Relaxed structures: Fm-3m Cu(111) on Pm-3m MgPd(110)

10 cells of Cu(111) on 4 of MgPd(110), with [1-21] along [1-10]; the film is strained by +1.7% and −0.4% in the plane and −0.3% along its normal. The learned potential PET-MAD placed the film on the substrate, for up to three pairs of terminations. DFT then relaxed up to 6 Å on each side of the interface, with the rest of the substrate held and the rest of the film rigid, and the same atoms of each slab alone.

The interface (Cu60Mg24Pd24), relaxed in r2SCAN+rVV10:
108
Lattice="0 4.4437 0 -12.5688 0 0 0 0 38.4" pbc="T T F"
Mg -9.427 2.223 7.469
Mg -6.285 2.223 7.469
Mg -3.143 2.223 7.469
Mg -0.001 2.223 7.469
Pd -10.997 0.001 7.698
Pd -7.855 0.001 7.698
Pd -4.713 0.001 7.698
Pd -1.571 0.001 7.698
Pd -10.998 2.221 9.759
Pd -7.855 2.221 9.759
Pd -4.713 2.221 9.759
Pd -1.571 2.221 9.759
Mg -9.427 4.442 9.794
Mg -6.284 4.442 9.794
Mg -3.142 4.442 9.794
Mg 0 4.442 9.794
Pd -10.998 0 11.978
Pd -7.855 0 11.978
Pd -4.713 0 11.978
Pd -1.571 0 11.978
Mg -9.427 2.222 11.978
Mg -6.284 2.222 11.978
Mg -3.142 2.222 11.978
Mg 0 2.222 11.978
Mg -3.142 0.002 14.177
Pd -10.998 2.216 14.178
Pd -7.855 2.216 14.178
Pd -4.715 2.221 14.178
Pd -1.569 2.222 14.178
Mg -9.427 4.436 14.178
Mg -6.285 4.44 14.177
Mg 0.001 4.441 14.177
Pd -4.717 0.005 16.375
Pd -1.568 0.008 16.374
Mg -12.566 2.219 16.408
Mg -9.427 2.197 16.403
Mg -6.286 2.214 16.408
Mg -3.143 2.235 16.398
Pd -10.998 4.428 16.377
Pd -7.854 4.424 16.376
Mg -0.001 0.002 18.599
Mg -3.142 0.05 18.582
Pd -10.986 2.172 18.607
Pd -7.866 2.159 18.605
Pd -4.709 2.256 18.596
Pd -1.577 2.269 18.59
Mg -9.427 4.378 18.587
Mg -6.286 4.428 18.599
Cu -4.353 0.993 20.816
Cu -1.817 0.97 20.804
Cu -11.877 1.145 20.848
Cu -6.856 1.179 20.841
Cu -9.369 1.272 20.796
Cu -3.085 3.147 20.786
Cu -5.585 3.29 20.848
Cu -0.582 3.251 20.839
Cu -10.645 3.439 20.831
Cu -8.098 3.459 20.821
Cu -3.086 0.282 22.833
Cu -5.614 0.339 22.859
Cu -0.56 0.324 22.854
Cu -10.612 0.392 22.856
Cu -8.125 0.398 22.851
Cu -4.346 2.528 22.86
Cu -1.829 2.518 22.855
Cu -11.873 2.589 22.876
Cu -9.369 2.63 22.861
Cu -6.87 2.602 22.875
Cu -10.624 1.817 24.897
Cu -8.118 1.818 24.896
Cu -5.605 1.802 24.893
Cu -3.088 1.784 24.884
Cu -0.571 1.798 24.891
Cu -11.881 4.035 24.899
Cu -9.37 4.044 24.899
Cu -6.863 4.038 24.9
Cu -4.345 4.015 24.89
Cu -1.83 4.011 24.888
Cu -11.886 1.043 26.93
Cu -9.372 1.043 26.93
Cu -6.858 1.043 26.93
Cu -4.344 1.043 26.93
Cu -1.83 1.043 26.93
Cu -10.629 3.265 26.93
Cu -8.115 3.265 26.93
Cu -5.601 3.265 26.93
Cu -3.087 3.265 26.93
Cu -0.574 3.265 26.93
Cu -10.633 0.281 28.954
Cu -8.12 0.281 28.954
Cu -5.606 0.281 28.954
Cu -3.092 0.281 28.954
Cu -0.578 0.281 28.954
Cu -11.89 2.503 28.954
Cu -9.377 2.503 28.954
Cu -6.863 2.503 28.954
Cu -4.349 2.503 28.954
Cu -1.835 2.503 28.954
Cu -10.633 1.748 30.972
Cu -8.119 1.748 30.972
Cu -5.605 1.748 30.972
Cu -3.091 1.748 30.972
Cu -0.578 1.748 30.972
Cu -11.89 3.97 30.972
Cu -9.376 3.97 30.972
Cu -6.862 3.97 30.972
Cu -4.348 3.97 30.972
Cu -1.834 3.97 30.972

The strained slab of Fm-3m Cu(111) alone (Cu60), relaxed in r2SCAN+rVV10:
60
Lattice="0 4.4437 0 -12.5688 0 0 0 0 24" pbc="T T F"
Cu -11.884 1.099 6.909
Cu -9.37 1.098 6.908
Cu -6.856 1.099 6.908
Cu -4.343 1.098 6.908
Cu -1.829 1.098 6.908
Cu -10.627 3.321 6.909
Cu -8.113 3.32 6.908
Cu -5.599 3.32 6.908
Cu -3.086 3.32 6.908
Cu -0.572 3.32 6.908
Cu -10.628 0.34 8.932
Cu -8.114 0.34 8.932
Cu -5.601 0.339 8.932
Cu -3.087 0.339 8.931
Cu -0.573 0.339 8.932
Cu -11.885 2.562 8.932
Cu -9.371 2.562 8.932
Cu -6.857 2.561 8.932
Cu -4.344 2.561 8.931
Cu -1.83 2.561 8.931
Cu -10.629 1.799 10.97
Cu -8.116 1.799 10.97
Cu -5.602 1.799 10.97
Cu -3.088 1.799 10.969
Cu -0.574 1.799 10.97
Cu -11.886 4.021 10.97
Cu -9.373 4.021 10.97
Cu -6.859 4.021 10.97
Cu -4.345 4.021 10.969
Cu -1.831 4.021 10.969
Cu -11.887 1.04 13.013
Cu -9.373 1.04 13.013
Cu -6.859 1.04 13.013
Cu -4.345 1.04 13.013
Cu -1.832 1.04 13.013
Cu -10.63 3.262 13.013
Cu -8.116 3.262 13.013
Cu -5.602 3.262 13.013
Cu -3.088 3.262 13.013
Cu -0.575 3.262 13.013
Cu -10.634 0.279 15.037
Cu -8.121 0.279 15.037
Cu -5.607 0.279 15.037
Cu -3.093 0.279 15.037
Cu -0.58 0.279 15.037
Cu -11.891 2.5 15.037
Cu -9.378 2.5 15.037
Cu -6.864 2.5 15.037
Cu -4.35 2.5 15.037
Cu -1.836 2.5 15.037
Cu -10.634 1.745 17.055
Cu -8.12 1.745 17.055
Cu -5.606 1.745 17.055
Cu -3.093 1.745 17.055
Cu -0.579 1.745 17.055
Cu -11.891 3.967 17.055
Cu -9.377 3.967 17.055
Cu -6.863 3.967 17.055
Cu -4.349 3.967 17.055
Cu -1.836 3.967 17.055
